Relaxed structures: Ti3ZnC2

In Ti3ZnC2, one Ti atom in 24 (3-fold site) was replaced by Mg, Zr or Hf. All runs used one cell of 48 atoms, in which the atoms and the lattice relaxed.

Ti3ZnC2 (P63/mmc), relaxed in HSE06:
{"group": "P6_3/mmc", "cell": {"a": 3.05, "c": 18.636}, "sites": [["C", "4f", "1/3", "2/3", 0.5694], ["Ti", "2a", 0, 0, 0], ["Ti", "4f", "1/3", "2/3", 0.1266], ["Zn", "2b", 0, 0, 0.25]]}

Mg substituting for Ti (3-fold site) in Ti3ZnC2 (P63/mmc), 1 in 24, relaxed in r2SCAN:
{"group": "P3m1", "cell": {"a": 6.133, "c": 18.611}, "sites": [["C", "1a", 0, 0, 0.5705], ["C", "1a", 0, 0, 0.9297], ["C", "1c", "2/3", "1/3", 0.0691], ["C", "1c", "2/3", "1/3", 0.4316], ["C", "3d", 0.0001, 0.5001, 0.5705], ["C", "3d", 0.1662, 0.3324, 0.4307], ["C", "3d", 0.1707, 0.3414, 0.0676], ["C", "3d", 0.5001, 0.0002, 0.9286], ["Mg", "1a", 0, 0, 0.137], ["Ti", "1a", 0, 0, 0.3719], ["Ti", "1b", "1/3", "2/3", 0.5008], ["Ti", "1b", "1/3", "2/3", 0.997], ["Ti", "1c", "2/3", "1/3", 0.6281], ["Ti", "1c", "2/3", "1/3", 0.8711], ["Ti", "3d", 0.0003, 0.5001, 0.3735], ["Ti", "3d", 0.0067, 0.5033, 0.1251], ["Ti", "3d", 0.166, 0.332, 0.8705], ["Ti", "3d", 0.1666, 0.3333, 0.6281], ["Ti", "3d", 0.3305, 0.1652, 0.9994], ["Ti", "3d", 0.3332, 0.1666, 0.5006], ["Zn", "1b", "1/3", "2/3", 0.2498], ["Zn", "1b", "1/3", "2/3", 0.7493], ["Zn", "3d", 0.3335, 0.1668, 0.7497], ["Zn", "3d", 0.365, 0.1825, 0.2539]]}

Mg substituting for Ti (3-fold site) in Ti3ZnC2 (P63/mmc), 1 in 24, relaxed in PBEsol:
{"group": "P3m1", "cell": {"a": 6.09, "c": 18.464}, "sites": [["C", "1a", 0, 0, 0.5703], ["C", "1a", 0, 0, 0.9297], ["C", "1c", "2/3", "1/3", 0.0689], ["C", "1c", "2/3", "1/3", 0.4316], ["C", "3d", 0.0001, 0.5001, 0.5703], ["C", "3d", 0.1662, 0.3324, 0.4309], ["C", "3d", 0.1704, 0.3409, 0.0674], ["C", "3d", 0.5001, 0.0002, 0.9287], ["Mg", "1a", 0, 0, 0.1378], ["Ti", "1a", 0, 0, 0.3719], ["Ti", "1b", "1/3", "2/3", 0.5009], ["Ti", "1b", "1/3", "2/3", 0.9968], ["Ti", "1c", "2/3", "1/3", 0.628], ["Ti", "1c", "2/3", "1/3", 0.871], ["Ti", "3d", 0.0006, 0.5003, 0.3736], ["Ti", "3d", 0.0066, 0.5033, 0.1251], ["Ti", "3d", 0.1659, 0.3318, 0.8704], ["Ti", "3d", 0.1666, 0.3333, 0.628], ["Ti", "3d", 0.3309, 0.1654, 0.9992], ["Ti", "3d", 0.3332, 0.1666, 0.5006], ["Zn", "1b", "1/3", "2/3", 0.2498], ["Zn", "1b", "1/3", "2/3", 0.7493], ["Zn", "3d", 0.334, 0.167, 0.7496], ["Zn", "3d", 0.3647, 0.1823, 0.2542]]}

Mg substituting for Ti (3-fold site) in Ti3ZnC2 (P63/mmc), 1 in 24, relaxed in HSE06:
{"group": "P3m1", "cell": {"a": 6.105, "c": 18.722}, "sites": [["C", "1a", 0, 0, 0.5699], ["C", "1a", 0, 0, 0.9302], ["C", "1c", "2/3", "1/3", 0.0685], ["C", "1c", "2/3", "1/3", 0.4323], ["C", "3d", 0.0001, 0.5, 0.5699], ["C", "3d", 0.1664, 0.3327, 0.4316], ["C", "3d", 0.1711, 0.3423, 0.0665], ["C", "3d", 0.5002, 0.0003, 0.9291], ["Mg", "1a", 0, 0, 0.1349], ["Ti", "1a", 0, 0, 0.3743], ["Ti", "1b", "1/3", "2/3", 0.5009], ["Ti", "1b", "1/3", "2/3", 0.9969], ["Ti", "1c", "2/3", "1/3", 0.6267], ["Ti", "1c", "2/3", "1/3", 0.8725], ["Ti", "3d", 0.0001, 0.5, 0.375], ["Ti", "3d", 0.0073, 0.5036, 0.1234], ["Ti", "3d", 0.166, 0.332, 0.8718], ["Ti", "3d", 0.1666, 0.3333, 0.6267], ["Ti", "3d", 0.3305, 0.1652, 0.9992], ["Ti", "3d", 0.3334, 0.1667, 0.5008], ["Zn", "1b", "1/3", "2/3", 0.2497], ["Zn", "1b", "1/3", "2/3", 0.7492], ["Zn", "3d", 0.3334, 0.1667, 0.7497], ["Zn", "3d", 0.3581, 0.1791, 0.2543]]}

Zr substituting for Ti (3-fold site) in Ti3ZnC2 (P63/mmc), 1 in 24, relaxed in r2SCAN:
{"group": "P3m1", "cell": {"a": 6.154, "c": 18.559}, "sites": [["C", "1a", 0, 0, 0.5704], ["C", "1a", 0, 0, 0.9291], ["C", "1c", "2/3", "1/3", 0.0681], ["C", "1c", "2/3", "1/3", 0.4316], ["C", "3d", 0.0001, 0.5, 0.5705], ["C", "3d", 0.1662, 0.3323, 0.4302], ["C", "3d", 0.169, 0.3379, 0.0682], ["C", "3d", 0.5001, 0.0002, 0.9286], ["Ti", "1a", 0, 0, 0.3715], ["Ti", "1b", "1/3", "2/3", 0.5006], ["Ti", "1b", "1/3", "2/3", 0.9983], ["Ti", "1c", "2/3", "1/3", 0.6283], ["Ti", "1c", "2/3", "1/3", 0.8712], ["Ti", "3d", 0.1665, 0.333, 0.8711], ["Ti", "3d", 0.1667, 0.3333, 0.6281], ["Ti", "3d", 0.3323, 0.1661, 0.9992], ["Ti", "3d", 0.3331, 0.1665, 0.5005], ["Ti", "3d", 0.5002, 0.0004, 0.126], ["Ti", "3d", 0.5004, 0.0009, 0.3734], ["Zn", "1b", "1/3", "2/3", 0.2486], ["Zn", "1b", "1/3", "2/3", 0.7495], ["Zn", "3d", 0.3323, 0.1662, 0.7497], ["Zn", "3d", 0.3687, 0.1843, 0.2527], ["Zr", "1a", 0, 0, 0.1383]]}

Zr substituting for Ti (3-fold site) in Ti3ZnC2 (P63/mmc), 1 in 24, relaxed in PBEsol:
{"group": "P3m1", "cell": {"a": 6.11, "c": 18.414}, "sites": [["C", "1a", 0, 0, 0.5703], ["C", "1a", 0, 0, 0.9292], ["C", "1c", "2/3", "1/3", 0.0679], ["C", "1c", "2/3", "1/3", 0.4317], ["C", "3d", 0.0001, 0.5, 0.5703], ["C", "3d", 0.1662, 0.3323, 0.4305], ["C", "3d", 0.1689, 0.3378, 0.0679], ["C", "3d", 0.5001, 0.0002, 0.9287], ["Ti", "1a", 0, 0, 0.3717], ["Ti", "1b", "1/3", "2/3", 0.5006], ["Ti", "1b", "1/3", "2/3", 0.9982], ["Ti", "1c", "2/3", "1/3", 0.6282], ["Ti", "1c", "2/3", "1/3", 0.8712], ["Ti", "3d", 0.1665, 0.333, 0.8711], ["Ti", "3d", 0.1667, 0.3333, 0.6281], ["Ti", "3d", 0.3324, 0.1662, 0.9991], ["Ti", "3d", 0.3331, 0.1665, 0.5006], ["Ti", "3d", 0.5001, 0.0002, 0.1259], ["Ti", "3d", 0.5002, 0.0004, 0.3736], ["Zn", "1b", "1/3", "2/3", 0.2487], ["Zn", "1b", "1/3", "2/3", 0.7495], ["Zn", "3d", 0.3326, 0.1663, 0.7497], ["Zn", "3d", 0.3675, 0.1838, 0.2528], ["Zr", "1a", 0, 0, 0.1379]]}

Zr substituting for Ti (3-fold site) in Ti3ZnC2 (P63/mmc), 1 in 24, relaxed in HSE06:
{"group": "P3m1", "cell": {"a": 6.123, "c": 18.683}, "sites": [["C", "1a", 0, 0, 0.5699], ["C", "1a", 0, 0, 0.9297], ["C", "1c", "2/3", "1/3", 0.0674], ["C", "1c", "2/3", "1/3", 0.4323], ["C", "3d", 0, 0.5, 0.5699], ["C", "3d", 0.1663, 0.3326, 0.4312], ["C", "3d", 0.1694, 0.3389, 0.067], ["C", "3d", 0.5001, 0.0003, 0.9292], ["Ti", "1a", 0, 0, 0.3739], ["Ti", "1b", "1/3", "2/3", 0.5007], ["Ti", "1b", "1/3", "2/3", 0.9981], ["Ti", "1c", "2/3", "1/3", 0.6268], ["Ti", "1c", "2/3", "1/3", 0.8726], ["Ti", "3d", 0.0001, 0.5, 0.1244], ["Ti", "3d", 0.1665, 0.333, 0.8725], ["Ti", "3d", 0.1667, 0.3334, 0.6267], ["Ti", "3d", 0.3324, 0.1662, 0.999], ["Ti", "3d", 0.3332, 0.1666, 0.5008], ["Ti", "3d", 0.5004, 0.0008, 0.3751], ["Zn", "1b", "1/3", "2/3", 0.2484], ["Zn", "1b", "1/3", "2/3", 0.7495], ["Zn", "3d", 0.3326, 0.1663, 0.7497], ["Zn", "3d", 0.3591, 0.1796, 0.253], ["Zr", "1a", 0, 0, 0.1354]]}

Hf substituting for Ti (3-fold site) in Ti3ZnC2 (P63/mmc), 1 in 24, relaxed in r2SCAN:
{"group": "P3m1", "cell": {"a": 6.148, "c": 18.556}, "sites": [["C", "1a", 0, 0, 0.5704], ["C", "1a", 0, 0, 0.9292], ["C", "1c", "2/3", "1/3", 0.0684], ["C", "1c", "2/3", "1/3", 0.4313], ["C", "3d", 0.0001, 0.5, 0.5704], ["C", "3d", 0.1662, 0.3325, 0.4301], ["C", "3d", 0.1685, 0.337, 0.0686], ["C", "3d", 0.5001, 0.0002, 0.9289], ["Hf", "1a", 0, 0, 0.1364], ["Ti", "1a", 0, 0, 0.3716], ["Ti", "1b", "1/3", "2/3", 0.5005], ["Ti", "1b", "1/3", "2/3", 0.9988], ["Ti", "1c", "2/3", "1/3", 0.6282], ["Ti", "1c", "2/3", "1/3", 0.8712], ["Ti", "3d", 0.1666, 0.3331, 0.8712], ["Ti", "3d", 0.1667, 0.3333, 0.6281], ["Ti", "3d", 0.3327, 0.1663, 0.9992], ["Ti", "3d", 0.3331, 0.1665, 0.5004], ["Ti", "3d", 0.5003, 0.0006, 0.1265], ["Ti", "3d", 0.5004, 0.0008, 0.3731], ["Zn", "1b", "1/3", "2/3", 0.249], ["Zn", "1b", "1/3", "2/3", 0.7496], ["Zn", "3d", 0.3325, 0.1662, 0.7497], ["Zn", "3d", 0.3625, 0.1813, 0.2522]]}

Hf substituting for Ti (3-fold site) in Ti3ZnC2 (P63/mmc), 1 in 24, relaxed in PBEsol:
{"group": "P3m1", "cell": {"a": 6.105, "c": 18.413}, "sites": [["C", "1a", 0, 0, 0.5703], ["C", "1a", 0, 0, 0.9293], ["C", "1c", "2/3", "1/3", 0.0682], ["C", "1c", "2/3", "1/3", 0.4315], ["C", "3d", 0.0001, 0.5, 0.5703], ["C", "3d", 0.1662, 0.3325, 0.4305], ["C", "3d", 0.1685, 0.3371, 0.0683], ["C", "3d", 0.5001, 0.0002, 0.929], ["Hf", "1a", 0, 0, 0.1362], ["Ti", "1a", 0, 0, 0.3717], ["Ti", "1b", "1/3", "2/3", 0.5006], ["Ti", "1b", "1/3", "2/3", 0.9986], ["Ti", "1c", "2/3", "1/3", 0.6282], ["Ti", "1c", "2/3", "1/3", 0.8713], ["Ti", "3d", 0.1666, 0.3331, 0.8712], ["Ti", "3d", 0.1667, 0.3333, 0.6281], ["Ti", "3d", 0.3327, 0.1664, 0.9991], ["Ti", "3d", 0.3331, 0.1666, 0.5005], ["Ti", "3d", 0.5002, 0.0004, 0.1263], ["Ti", "3d", 0.5002, 0.0005, 0.3733], ["Zn", "1b", "1/3", "2/3", 0.249], ["Zn", "1b", "1/3", "2/3", 0.7496], ["Zn", "3d", 0.3328, 0.1664, 0.7497], ["Zn", "3d", 0.3615, 0.1808, 0.2523]]}

Hf substituting for Ti (3-fold site) in Ti3ZnC2 (P63/mmc), 1 in 24, relaxed in HSE06:
{"group": "P3m1", "cell": {"a": 6.12, "c": 18.677}, "sites": [["C", "1a", 0, 0, 0.5698], ["C", "1a", 0, 0, 0.9298], ["C", "1c", "2/3", "1/3", 0.0677], ["C", "1c", "2/3", "1/3", 0.432], ["C", "3d", 0, 0.5, 0.5698], ["C", "3d", 0.1664, 0.3327, 0.4311], ["C", "3d", 0.1691, 0.3383, 0.0674], ["C", "3d", 0.5001, 0.0003, 0.9294], ["Hf", "1a", 0, 0, 0.1344], ["Ti", "1a", 0, 0, 0.3739], ["Ti", "1b", "1/3", "2/3", 0.5006], ["Ti", "1b", "1/3", "2/3", 0.9985], ["Ti", "1c", "2/3", "1/3", 0.6267], ["Ti", "1c", "2/3", "1/3", 0.8727], ["Ti", "3d", 0, 0.5, 0.1248], ["Ti", "3d", 0.1665, 0.333, 0.8726], ["Ti", "3d", 0.1667, 0.3333, 0.6266], ["Ti", "3d", 0.3327, 0.1664, 0.9991], ["Ti", "3d", 0.3332, 0.1666, 0.5006], ["Ti", "3d", 0.5003, 0.0007, 0.3748], ["Zn", "1b", "1/3", "2/3", 0.2488], ["Zn", "1b", "1/3", "2/3", 0.7495], ["Zn", "3d", 0.3328, 0.1664, 0.7497], ["Zn", "3d", 0.3555, 0.1777, 0.2526]]}
